Relaxed crystal structures

KSr2Cu2 (P-6m2), relaxed in r2SCAN:
{"group": "P-6m2", "cell": {"a": 4.342, "c": 11.843}, "sites": [["Cu", "1c", "1/3", "2/3", 0], ["Cu", "1e", "2/3", "1/3", 0], ["Sr", "2g", 0, 0, 0.1648], ["K", "1d", "1/3", "2/3", 0.5]]}

Sr2Cu2Se (R-3m), relaxed in r2SCAN:
{"group": "R-3m", "cell": {"a": 4.306, "c": 23.9}, "sites": [["Se", "3a", 0, 0, 0], ["Sr", "6c", 0, 0, 0.4116], ["Cu", "6c", 0, 0, 0.1673]]}

KCa2Cu2 (P-6m2), relaxed in PBEsol:
{"group": "P-6m2", "cell": {"a": 4.175, "c": 10.943}, "sites": [["Cu", "1c", "1/3", "2/3", 0], ["Cu", "1e", "2/3", "1/3", 0], ["Ca", "2g", 0, 0, 0.1618], ["K", "1d", "1/3", "2/3", 0.5]]}

K3Ca2Cu2 (P-6m2), relaxed in r2SCAN:
{"group": "P-6m2", "cell": {"a": 4.269, "c": 19.318}, "sites": [["Cu", "1c", "1/3", "2/3", 0], ["Cu", "1e", "2/3", "1/3", 0], ["Ca", "2g", 0, 0, 0.0919], ["K", "2h", "1/3", "2/3", 0.2867], ["K", "1f", "2/3", "1/3", 0.5]]}

KSr3Cu4 (P-6m2), relaxed in r2SCAN:
{"group": "P-6m2", "cell": {"a": 4.303, "c": 16.057}, "sites": [["Sr", "1a", 0, 0, 0], ["Cu", "2h", "1/3", "2/3", 0.1329], ["Cu", "2i", "2/3", "1/3", 0.1327], ["Sr", "2g", 0, 0, 0.2532], ["K", "1d", "1/3", "2/3", 0.5]]}

K3Ba2Cu2 (P-6m2), relaxed in PBEsol:
{"group": "P-6m2", "cell": {"a": 4.436, "c": 19.686}, "sites": [["Cu", "1c", "1/3", "2/3", 0], ["Cu", "1e", "2/3", "1/3", 0], ["Ba", "2g", 0, 0, 0.101], ["K", "2h", "1/3", "2/3", 0.3016], ["K", "1f", "2/3", "1/3", 0.5]]}

K2SrCu (Cmcm), relaxed in r2SCAN:
{"group": "Cmcm", "cell": {"a": 4.323, "b": 43.269, "c": 4.357}, "sites": [["Cu", "4c", 0, 0.4878, 0.25], ["Sr", "4c", 0, 0.0394, 0.25], ["K", "4c", 0, 0.3803, 0.25], ["K", "4c", 0, 0.2066, 0.25]]}

KSr2Cu (P-3m1), relaxed in PBEsol:
{"group": "P-3m1", "cell": {"a": 4.272, "c": 22.428}, "sites": [["Cu", "2d", "1/3", "2/3", 0.0003], ["Sr", "2c", 0, 0, 0.0871], ["Sr", "2d", "1/3", "2/3", 0.2448], ["K", "2d", "1/3", "2/3", 0.5896]]}

K5Na2Se (P-3m1), relaxed in r2SCAN:
{"group": "P-3m1", "cell": {"a": 4.722, "c": 23.725}, "sites": [["Se", "1a", 0, 0, 0], ["Na", "2d", "1/3", "2/3", 0.0397], ["K", "2d", "1/3", "2/3", 0.825], ["K", "2d", "1/3", "2/3", 0.335], ["K", "1b", 0, 0, 0.5]]}

K2SrCu (P-3m1), relaxed in r2SCAN:
{"group": "P-3m1", "cell": {"a": 4.414, "c": 23.839}, "sites": [["Cu", "2d", "1/3", "2/3", 0.0001], ["Sr", "2c", 0, 0, 0.0808], ["K", "2d", "1/3", "2/3", 0.2452], ["K", "2d", "1/3", "2/3", 0.5845]]}

KSrCu (P-3m1), relaxed in PBEsol:
{"group": "P-3m1", "cell": {"a": 4.312, "c": 15.451}, "sites": [["Cu", "2d", "1/3", "2/3", 0.0003], ["Sr", "2c", 0, 0, 0.1241], ["K", "2d", "1/3", "2/3", 0.3702]]}

K2SrCu (R-3m), relaxed in PBEsol:
{"group": "R-3m", "cell": {"a": 4.356, "c": 69.382}, "sites": [["Cu", "6c", 0, 0, 0.3333], ["Sr", "6c", 0, 0, 0.0273], ["K", "6c", 0, 0, 0.2515], ["K", "6c", 0, 0, 0.1386]]}
